Relaxed surfaces of Sc5Si6 (Cmmm)

Miller indices refer to the conventional cell with roughly a = 3.7 Å, b = 26.9 Å, c = 3.9 Å. A slab's termination, or an adsorbate's site, needn't be the most stable one. Unless it was free, the lattice is the bulk crystal's, which may come from another functional.

A (010) slab with O added as an adsorbate (1 O, 20 Sc and 24 Si atoms), relaxed in r2SCAN with the first 24 atoms held:
45
Lattice="0 7.8844 0 -7.4043 -3.9422 0 0 0 26.0626" pbc="T T F"
Sc -3.702 -1.971 6.302
Sc -3.702 1.971 6.302
Sc 0 1.971 6.302
Sc 0 5.913 6.302
Si -5.553 0 6.72
Si -1.851 0 6.72
Si -5.553 3.942 6.72
Si -1.851 3.942 6.72
Si -3.702 0 8.364
Si 0 0 8.364
Si -3.702 3.942 8.364
Si 0 3.942 8.364
Sc -5.553 -1.971 8.93
Sc -5.553 1.971 8.93
Sc -1.851 1.971 8.93
Sc -1.851 5.913 8.93
Sc -3.702 0 11.165
Sc 0 0 11.165
Sc -3.702 3.942 11.165
Sc 0 3.942 11.165
Si -5.553 -1.971 11.661
Si -5.553 1.971 11.661
Si -1.851 1.971 11.661
Si -1.851 5.913 11.661
Si -3.693 1.976 13.096
Si -0.01 5.918 13.096
Si -0.02 1.979 13.187
Si -3.682 5.921 13.187
Sc -1.841 0.013 14.239
Sc -5.553 0.089 14.213
Sc -5.553 3.871 14.199
Sc -1.862 3.955 14.239
Si -3.593 1.988 15.353
Si -0.11 5.93 15.353
Si -7.028 -1.949 15.538
Si -4.078 -1.949 15.538
Si -5.553 1.889 16.632
Si -1.751 1.99 16.859
Si -1.951 5.932 16.859
Sc -3.666 0.07 17.244
Sc -0.036 4.012 17.244
Sc -7.268 3.94 17.275
Sc -3.838 3.94 17.275
Si -5.553 -1.738 17.804
O -5.553 4.554 18.355

A (010) slab with O added as an adsorbate (1 O, 20 Sc and 24 Si atoms), relaxed in r2SCAN with the first 20 atoms held:
45
Lattice="0 7.8844 0 -7.4043 -3.9422 0 0 0 26.0626" pbc="T T F"
Sc -3.702 0 6.331
Sc 0 0 6.331
Sc -3.702 3.942 6.331
Sc 0 3.942 6.331
Si -5.553 -1.971 6.573
Si -5.553 1.971 6.573
Si -1.851 1.971 6.573
Si -1.851 5.913 6.573
Si -3.702 -1.971 8.15
Si -3.702 1.971 8.15
Si 0 1.971 8.15
Si 0 5.913 8.15
Sc -5.553 0 9.328
Sc -1.851 0 9.328
Sc -5.553 3.942 9.328
Sc -1.851 3.942 9.328
Si -3.702 -1.971 10.433
Si -3.702 1.971 10.433
Si 0 1.971 10.433
Si 0 5.913 10.433
Si -5.556 -1.976 11.926
Si -5.556 1.977 11.926
Si -1.85 1.972 11.893
Si -1.85 5.913 11.893
Sc -7.385 0 12.407
Sc -3.724 0 12.381
Sc -7.403 3.942 12.389
Sc -3.698 3.942 12.381
Sc -1.857 1.977 14.598
Sc -1.857 5.907 14.598
Sc -5.574 -2.013 14.688
Sc -5.574 2.013 14.688
Si -3.761 0 15.148
Si -0.015 0 15.144
Si -3.674 3.942 15.163
Si -0.002 3.942 15.261
Si -1.96 0 16.688
Si -1.843 3.942 16.846
Si -5.587 0 16.898
Si -5.476 3.942 16.985
Sc -3.699 1.974 17.26
Sc -3.699 5.91 17.26
Sc -0.021 1.819 17.361
Sc -0.022 6.066 17.361
O -6.795 3.942 18.192

A (010) slab (20 Sc and 24 Si atoms), relaxed in r2SCAN with the first 24 atoms held:
44
Lattice="0 7.8844 0 -7.4043 -3.9422 0 0 0 26.0626" pbc="T T F"
Sc -3.702 -1.971 6.302
Sc -3.702 1.971 6.302
Sc 0 1.971 6.302
Sc 0 5.913 6.302
Si -5.553 0 6.72
Si -1.851 0 6.72
Si -5.553 3.942 6.72
Si -1.851 3.942 6.72
Si -3.702 0 8.364
Si 0 0 8.364
Si -3.702 3.942 8.364
Si 0 3.942 8.364
Sc -5.553 -1.971 8.93
Sc -5.553 1.971 8.93
Sc -1.851 1.971 8.93
Sc -1.851 5.913 8.93
Sc -3.702 0 11.165
Sc 0 0 11.165
Sc -3.702 3.942 11.165
Sc 0 3.942 11.165
Si -5.553 -1.971 11.661
Si -5.553 1.971 11.661
Si -1.851 1.971 11.661
Si -1.851 5.913 11.661
Si -3.702 -1.971 13.129
Si -3.702 1.971 13.128
Si 0 1.971 13.129
Si 0 5.913 13.128
Sc -5.553 0 14.23
Sc -1.851 0 14.231
Sc -5.553 3.942 14.231
Sc -1.851 3.942 14.231
Si -7.403 -1.971 15.41
Si -3.703 -1.971 15.41
Si -3.702 1.971 15.41
Si 0 5.913 15.41
Si -5.553 -1.971 16.986
Si -5.553 1.971 16.984
Si -1.851 1.971 16.982
Si -1.851 5.913 16.982
Sc -3.702 0 17.23
Sc 0 0 17.23
Sc -3.702 3.942 17.23
Sc 0 3.943 17.23
